Relaxed structures from a DFT study of the gas-phase abstraction Ru(CH2CHCHCH2)(PhEt) + CH3 → Ru(cyclo[C(CHCH3)CHCHCHCHCH])(CH2CHCHCH2) + CH4; PhEt: ethylbenzene

They can include metastable forms and fragments. Learned potentials proposed many of the starting structures.

A free molecule (12 C, 16 H and 1 Ru atoms, singlet), relaxed in ωB97X-D3(BJ):
29
pbc="F F F"
Ru -0.382 0.69 0.539
C 1.504 1.686 0.476
H 2.413 1.08 0.383
H 1.496 2.561 -0.183
C 0.928 1.781 1.79
H 1.381 1.329 2.678
C -0.378 2.347 1.857
H -0.94 2.33 2.797
C -0.956 2.749 0.604
H -2.023 2.998 0.613
H -0.371 3.365 -0.089
C 1.357 -2.683 -2.18
H 2.285 -2.873 -2.742
H 0.519 -2.692 -2.894
H 1.206 -3.519 -1.478
C 1.428 -1.346 -1.435
H 1.603 -0.521 -2.143
H 2.281 -1.345 -0.737
C 0.161 -1.065 -0.664
C -0.926 -0.386 -1.295
H -0.836 -0.053 -2.33
C -2.107 -0.116 -0.549
H -2.911 0.461 -1.012
C -2.227 -0.514 0.805
H -3.121 -0.255 1.375
C -1.127 -1.153 1.442
H -1.185 -1.419 2.5
C 0.039 -1.476 0.691
H 0.887 -1.959 1.181

A free molecule (12 C, 15 H and 1 Ru atoms, doublet), relaxed in ωB97X-D3(BJ):
28
pbc="F F F"
Ru -0.352 0.265 -0.673
C -0.621 0.657 -2.751
H -1.52 1.194 -3.074
H -0.391 -0.219 -3.369
C 0.451 1.457 -2.224
H 0.417 2.55 -2.183
C 1.503 0.747 -1.575
H 2.275 1.292 -1.021
C 1.367 -0.682 -1.52
H 2.057 -1.215 -0.856
H 1.12 -1.239 -2.431
C 1.691 -1.579 2.542
H 1.978 -2.068 1.592
H 0.997 -2.271 3.053
H 2.596 -1.499 3.162
C 1.074 -0.239 2.304
H 1.581 0.657 2.675
C -0.125 -0.049 1.558
C -0.6 1.28 1.249
H -0.048 2.139 1.638
C -1.794 1.483 0.512
H -2.142 2.496 0.301
C -2.454 0.375 -0.07
H -3.307 0.539 -0.731
C -1.99 -0.956 0.165
H -2.495 -1.807 -0.292
C -0.832 -1.149 0.95
H -0.44 -2.16 1.071

The reactants' complex (13 C, 19 H and 1 Ru atoms, doublet), relaxed in ωB97X-D3(BJ):
33
pbc="F F F"
Ru -0.306 0.769 0.754
C 1.361 1.728 -0.17
H 2.333 1.222 -0.144
H 1.119 2.152 -1.151
C 0.971 2.432 1.022
H 1.612 2.524 1.904
C -0.389 2.861 1.07
H -0.803 3.281 1.992
C -1.195 2.535 -0.074
H -2.276 2.679 0.031
H -0.821 2.756 -1.08
C 1.199 -3.421 -0.68
H 1.936 -3.817 -1.395
H 0.21 -3.823 -0.954
H 1.451 -3.811 0.32
C 1.19 -1.89 -0.69
H 0.954 -1.514 -1.697
H 2.189 -1.502 -0.435
C 0.184 -1.329 0.286
C -1.148 -1.06 -0.13
H -1.443 -1.239 -1.165
C -2.08 -0.508 0.802
H -3.081 -0.239 0.459
C -1.713 -0.254 2.145
H -2.43 0.195 2.835
C -0.368 -0.483 2.548
H -0.05 -0.236 3.563
C 0.562 -1.05 1.632
H 1.599 -1.204 1.936
C -0.193 0.552 -3.38
H 0.83 0.54 -3.764
H -0.374 0.736 -2.317
H -1.027 0.418 -4.072
